Relaxed structures: F-43m ZnTe(110) on Pm-3m RbGeI3(110)

2 cells of ZnTe(110) on 1 of RbGeI3(110), with [001] along [001]; the film is strained by −4.3% and −4.3% in the plane and +3.5% along its normal. The learned potential PET-MAD placed the film on the substrate, for up to three pairs of terminations. DFT then relaxed up to 6 Å on each side of the interface, with the rest of the substrate held and the rest of the film rigid, and the same atoms of each slab alone.

The interface (6 Ge, 18 I, 6 Rb, 18 Te and 18 Zn atoms), relaxed in r2SCAN+rVV10:
66
Lattice="5.8259 0 0 0 8.2391 0 0 0 57.6" pbc="T T F"
I 2.936 2.89 6.755
I 5.797 0.082 8.207
Ge 2.961 0.575 8.167
Rb 0.007 4.063 8.84
I 2.908 5.958 10.316
I 2.92 1.713 10.697
Rb 0 0 12.543
I 0 4.12 12.543
Ge 2.913 4.12 12.543
I 2.913 2.06 14.603
I 2.913 6.179 14.603
I 0 0 16.663
Ge 2.913 0 16.663
Rb 0 4.12 16.663
I 2.913 2.06 18.723
I 2.913 6.179 18.723
Rb 0 0 20.782
I 0 4.12 20.782
Ge 2.913 4.12 20.782
I 2.913 2.06 22.842
I 2.913 6.179 22.842
I 0 0 24.902
Ge 2.913 0 24.902
Rb 0 4.12 24.902
I 2.946 5.798 26.725
I 2.911 1.765 27.158
Rb 5.752 0.02 28.711
I 0.045 4.102 28.847
Ge 2.76 4.508 29.145
I 2.776 6.883 30.58
Te 5.657 0.703 32.577
Te 5.583 4.766 32.651
Zn 1.213 6.825 33.064
Zn 1.091 2.752 33.389
Zn 4.46 0.647 34.907
Zn 4.474 4.824 34.989
Te 2.928 2.733 35.138
Te 2.869 6.854 35.051
Te 5.76 0.663 37.229
Zn 1.488 2.716 37.311
Te 5.792 4.799 37.265
Zn 1.513 6.866 37.284
Zn 4.428 0.671 39.5
Te 2.885 2.732 39.5
Zn 4.428 4.791 39.5
Te 2.885 6.851 39.5
Te 5.798 0.672 41.727
Zn 1.515 2.731 41.727
Te 5.798 4.792 41.727
Zn 1.515 6.851 41.727
Zn 4.428 0.671 43.953
Te 2.885 2.732 43.953
Zn 4.428 4.791 43.953
Te 2.885 6.851 43.953
Zn 1.492 2.735 46.134
Zn 1.492 6.854 46.134
Te 5.766 0.676 46.213
Te 5.766 4.795 46.213
Te 2.883 2.74 48.342
Te 2.883 6.859 48.342
Zn 4.453 0.68 48.52
Zn 4.453 4.8 48.52
Zn 1.013 2.741 50.083
Zn 1.013 6.861 50.083
Te 5.588 0.682 50.88
Te 5.588 4.801 50.88

The strained slab of F-43m ZnTe(110) alone (18 Te and 18 Zn atoms), relaxed in r2SCAN+rVV10:
36
Lattice="5.8259 0 0 0 8.2391 0 0 0 32" pbc="T T F"
Te 5.601 0.678 6.848
Te 5.602 4.798 6.848
Zn 1.026 2.737 7.643
Zn 1.027 6.857 7.643
Zn 4.464 0.675 9.207
Zn 4.464 4.796 9.207
Te 2.894 2.736 9.385
Te 2.894 6.855 9.385
Te 5.775 0.671 11.516
Te 5.776 4.79 11.515
Zn 1.502 2.73 11.59
Zn 1.501 6.849 11.589
Zn 4.436 0.667 13.772
Te 2.893 2.727 13.772
Zn 4.436 4.786 13.772
Te 2.893 6.847 13.772
Te 5.806 0.667 15.998
Zn 1.523 2.727 15.998
Te 5.806 4.787 15.998
Zn 1.523 6.846 15.998
Zn 4.436 0.667 18.225
Te 2.893 2.727 18.225
Zn 4.436 4.786 18.225
Te 2.893 6.847 18.225
Zn 1.499 2.73 20.406
Zn 1.499 6.849 20.406
Te 5.774 0.671 20.485
Te 5.774 4.79 20.485
Te 2.891 2.735 22.614
Te 2.891 6.855 22.614
Zn 4.461 0.675 22.792
Zn 4.461 4.795 22.792
Zn 1.021 2.736 24.355
Zn 1.021 6.856 24.355
Te 5.596 0.677 25.152
Te 5.596 4.797 25.152
